Relaxed structures: R-3c Ba3W2O9(01-12) on Fd-3m C(100)

1 cell of Ba3W2O9(01-12) on 12 of C(100), with [01-1-1] along [011]; the film is strained by +1.5% and −0.3% in the plane and −0.4% along its normal. The learned potential PET-MAD placed the film on the substrate, for up to three pairs of terminations. DFT then relaxed up to 6 Å on each side of the interface, with the rest of the substrate held and the rest of the film rigid, and the same atoms of each slab alone.

The slab of Fd-3m C(100) alone (192 C and 24 H atoms), relaxed in r2SCAN+rVV10:
216
Lattice="7.5494 0 0 0 10.0658 0 0 0 28" pbc="T T F"
H 2.271 1.26 6.798
H 4.787 1.26 6.798
H 7.304 1.26 6.798
H 2.271 3.776 6.798
H 4.787 3.776 6.798
H 7.304 3.776 6.798
H 2.271 6.293 6.798
H 4.787 6.293 6.798
H 7.304 6.293 6.798
H 2.271 8.809 6.798
H 4.787 8.809 6.798
H 7.304 8.809 6.798
H 1.154 1.256 7.563
H 3.671 1.256 7.563
H 6.187 1.256 7.563
H 1.154 3.772 7.563
H 3.671 3.772 7.563
H 6.187 3.772 7.563
H 1.154 6.288 7.563
H 3.671 6.288 7.563
H 6.187 6.288 7.563
H 1.154 8.805 7.563
H 3.671 8.805 7.563
H 6.187 8.805 7.563
C 0.148 1.259 7.815
C 2.665 1.259 7.815
C 5.181 1.259 7.815
C 0.148 3.776 7.815
C 2.665 3.776 7.815
C 5.181 3.776 7.815
C 0.148 6.292 7.815
C 2.665 6.292 7.815
C 5.181 6.292 7.815
C 0.148 8.808 7.815
C 2.665 8.808 7.815
C 5.181 8.808 7.815
C 2.511 0.001 8.65
C 5.028 0.001 8.65
C 7.544 0.001 8.65
C 2.511 2.517 8.65
C 5.028 2.517 8.65
C 7.544 2.517 8.65
C 2.511 5.034 8.65
C 5.028 5.034 8.65
C 7.544 5.034 8.65
C 2.511 7.55 8.65
C 5.028 7.55 8.65
C 7.544 7.55 8.65
C 1.256 0 9.549
C 3.773 0 9.549
C 6.289 0 9.549
C 1.256 2.517 9.549
C 3.773 2.517 9.549
C 6.289 2.517 9.549
C 1.256 5.033 9.549
C 3.773 5.033 9.549
C 6.289 5.033 9.549
C 1.256 7.55 9.549
C 3.773 7.55 9.549
C 6.289 7.55 9.549
C 1.259 1.258 10.432
C 3.775 1.258 10.432
C 6.292 1.258 10.432
C 1.259 3.775 10.432
C 3.775 3.775 10.432
C 6.292 3.775 10.432
C 1.259 6.291 10.432
C 3.775 6.291 10.432
C 6.292 6.291 10.432
C 1.259 8.807 10.432
C 3.775 8.807 10.432
C 6.292 8.807 10.432
C 0 1.258 11.32
C 2.516 1.258 11.32
C 5.033 1.258 11.32
C 0 3.774 11.32
C 2.516 3.774 11.32
C 5.033 3.774 11.32
C 0 6.291 11.32
C 2.516 6.291 11.32
C 5.033 6.291 11.32
C 0 8.807 11.32
C 2.516 8.807 11.32
C 5.033 8.807 11.32
C 0 0 12.206
C 2.517 0 12.206
C 5.033 0 12.206
C 0 2.517 12.206
C 2.517 2.517 12.206
C 5.033 2.517 12.206
C 0 5.033 12.206
C 2.517 5.033 12.206
C 5.033 5.033 12.206
C 0 7.549 12.206
C 2.517 7.549 12.206
C 5.033 7.549 12.206
C 1.258 0 13.096
C 3.775 0 13.096
C 6.291 0 13.096
C 1.258 2.517 13.096
C 3.775 2.517 13.096
C 6.291 2.517 13.096
C 1.258 5.033 13.096
C 3.775 5.033 13.096
C 6.291 5.033 13.096
C 1.258 7.549 13.096
C 3.775 7.549 13.096
C 6.291 7.549 13.096
C 1.258 1.258 13.986
C 3.775 1.258 13.986
C 6.291 1.258 13.986
C 1.258 3.775 13.986
C 3.775 3.775 13.986
C 6.291 3.775 13.986
C 1.258 6.291 13.986
C 3.775 6.291 13.986
C 6.291 6.291 13.986
C 1.258 8.808 13.986
C 3.775 8.808 13.986
C 6.291 8.808 13.986
C 0 1.258 14.876
C 2.517 1.258 14.876
C 5.033 1.258 14.876
C 0 3.775 14.876
C 2.517 3.775 14.876
C 5.033 3.775 14.876
C 0 6.291 14.876
C 2.517 6.291 14.876
C 5.033 6.291 14.876
C 0 8.808 14.876
C 2.517 8.808 14.876
C 5.033 8.808 14.876
C 0 0 15.765
C 2.517 0 15.765
C 5.033 0 15.765
C 0 2.517 15.765
C 2.517 2.517 15.765
C 5.033 2.517 15.765
C 0 5.033 15.765
C 2.517 5.033 15.765
C 5.033 5.033 15.765
C 0 7.549 15.765
C 2.517 7.549 15.765
C 5.033 7.549 15.765
C 1.258 0 16.655
C 3.775 0 16.655
C 6.291 0 16.655
C 1.258 2.517 16.655
C 3.775 2.517 16.655
C 6.291 2.517 16.655
C 1.258 5.033 16.655
C 3.775 5.033 16.655
C 6.291 5.033 16.655
C 1.258 7.549 16.655
C 3.775 7.549 16.655
C 6.291 7.549 16.655
C 1.251 1.275 17.549
C 6.28 1.26 17.538
C 3.771 3.76 17.54
C 6.289 3.778 17.52
C 1.269 6.273 17.539
C 3.799 6.294 17.511
C 6.302 6.301 17.533
C 3.754 1.246 17.568
C 1.263 3.788 17.552
C 1.259 8.791 17.557
C 3.763 8.819 17.575
C 6.297 8.809 17.557
C 7.534 1.304 18.406
C 5.031 3.75 18.39
C 7.539 3.826 18.414
C 2.574 6.238 18.376
C 5.055 6.325 18.398
C 7.544 6.285 18.437
C 0.02 8.787 18.45
C 5.009 1.218 18.455
C 2.483 1.268 18.495
C 2.529 3.768 18.472
C 2.483 8.777 18.485
C 5.033 8.844 18.462
C 7.529 0.033 19.235
C 5.044 5.038 19.192
C 5.039 2.434 19.291
C 7.507 2.648 19.289
C 2.579 5.034 19.331
C 7.519 5.055 19.348
C 2.56 7.388 19.287
C 5.062 7.657 19.336
C 2.42 0.019 19.412
C 2.5 2.545 19.419
C 0.053 7.447 19.393
C 5.035 10.061 19.43
C 6.264 2.546 20.218
C 3.887 5.022 20.212
C 6.199 5.037 20.225
C 1.329 5.184 20.167
C 1.384 7.123 20.215
C 3.806 7.517 20.226
C 6.366 0.03 20.253
C 1.095 0.158 20.259
C 3.805 2.445 20.309
C 1.184 2.723 20.308
C 6.33 7.567 20.321
C 3.601 10.047 20.402
C 6.809 1.339 20.914
C 0.646 1.428 20.924
C 4.336 3.753 20.916
C 5.716 3.771 20.899
C 4.36 6.284 20.906
C 5.738 6.298 20.932
C 1.032 4.062 21.036
C 3.159 8.637 21.014
C 6.86 8.856 20.997
C 3.905 1.207 21.132
C 1.813 8.222 21.212
C 0.679 9.082 21.184

The strained slab of R-3c Ba3W2O9(01-12) alone (24 Ba, 72 O and 16 W atoms), relaxed in r2SCAN+rVV10:
112
Lattice="7.5494 0 0 0 10.0658 0 0 0 34.56" pbc="T T F"
O 0.625 0.167 6.572
O 4.4 7.267 6.573
O 7.008 2.791 7.36
O 3.232 4.644 7.358
Ba 6.969 7.894 7.555
Ba 3.194 9.604 7.556
W 0.031 1.206 7.914
W 3.806 6.227 7.914
O 5.949 0.363 8.212
O 2.175 7.072 8.213
O 1.883 1.86 8.36
O 5.657 5.572 8.36
Ba 4.746 2.973 9.158
Ba 0.971 4.46 9.16
O 4.672 7.758 9.226
O 0.895 9.741 9.226
O 7.434 1.918 9.923
O 3.658 5.516 9.922
O 3.392 0.387 10.054
O 7.168 7.044 10.054
W 1.773 1.173 10.324
W 5.547 6.26 10.324
O 2.268 2.834 10.877
O 6.041 4.598 10.878
Ba 2.37 7.861 10.949
Ba 6.144 9.638 10.948
O 1.155 0.411 11.842
O 4.93 7.023 11.842
O 4.955 2.017 11.944
O 1.18 5.413 11.947
Ba 7.529 2.851 12.782
Ba 3.757 4.582 12.783
O 0.052 7.858 12.823
O 3.825 9.641 12.826
W 4.322 1.203 13.437
W 0.545 6.231 13.437
O 2.726 2.013 13.717
O 6.498 5.421 13.718
O 6.243 0.457 13.78
O 2.464 6.977 13.781
O 5.244 2.67 14.573
O 1.471 4.763 14.579
Ba 5.244 7.954 14.577
Ba 1.471 9.546 14.575
O 4.248 0.459 15.375
O 0.214 2.017 15.438
O 3.992 5.422 15.432
O 0.473 6.974 15.371
W 6.169 1.203 15.717
W 2.394 6.23 15.715
O 2.885 7.858 16.328
O 6.668 9.643 16.331
Ba 2.959 2.85 16.37
Ba 6.733 4.583 16.369
O 5.527 1.999 17.215
O 1.752 5.44 17.22
O 1.771 0.404 17.34
O 5.547 7.03 17.341
O 0.637 2.825 18.228
O 4.409 4.608 18.23
Ba 0.564 7.884 18.187
Ba 4.341 9.615 18.188
W 1.129 1.198 18.842
W 4.906 6.236 18.841
O 7.082 0.388 19.123
O 3.31 7.046 19.122
O 3.048 1.944 19.186
O 6.827 5.49 19.184
Ba 5.828 2.922 19.982
Ba 2.055 4.513 19.98
O 5.828 7.703 19.978
O 2.055 9.796 19.983
O 4.576 0.389 20.837
O 1.057 1.942 20.776
O 4.832 5.492 20.78
O 0.798 7.05 20.843
W 2.978 1.197 21.12
W 6.753 6.236 21.122
O 3.469 2.825 21.732
O 7.252 4.611 21.735
Ba 3.543 7.883 21.775
Ba 7.317 9.616 21.774
O 2.336 0.407 22.624
O 6.111 7.032 22.62
O 6.148 1.992 22.724
O 2.373 5.447 22.725
Ba 1.155 2.829 23.629
Ba 4.929 4.611 23.632
O 1.266 7.873 23.684
O 5.039 9.632 23.686
W 5.531 1.229 24.242
W 1.755 6.212 24.244
O 3.913 2.021 24.511
O 0.137 5.419 24.513
O 7.417 0.491 24.645
O 3.64 6.947 24.646
O 6.421 2.724 25.339
O 2.648 4.714 25.342
Ba 6.327 8.031 25.432
Ba 2.555 9.475 25.431
O 5.413 0.552 26.212
O 1.639 6.888 26.21
O 1.371 2.045 26.384
O 5.149 5.397 26.384
W 7.276 1.216 26.649
W 3.502 6.222 26.649
Ba 4.083 2.833 27.003
Ba 0.305 4.606 27.003
O 4.069 7.83 27.165
O 0.299 9.675 27.165
O 6.668 2.263 27.983
O 2.895 5.179 27.987
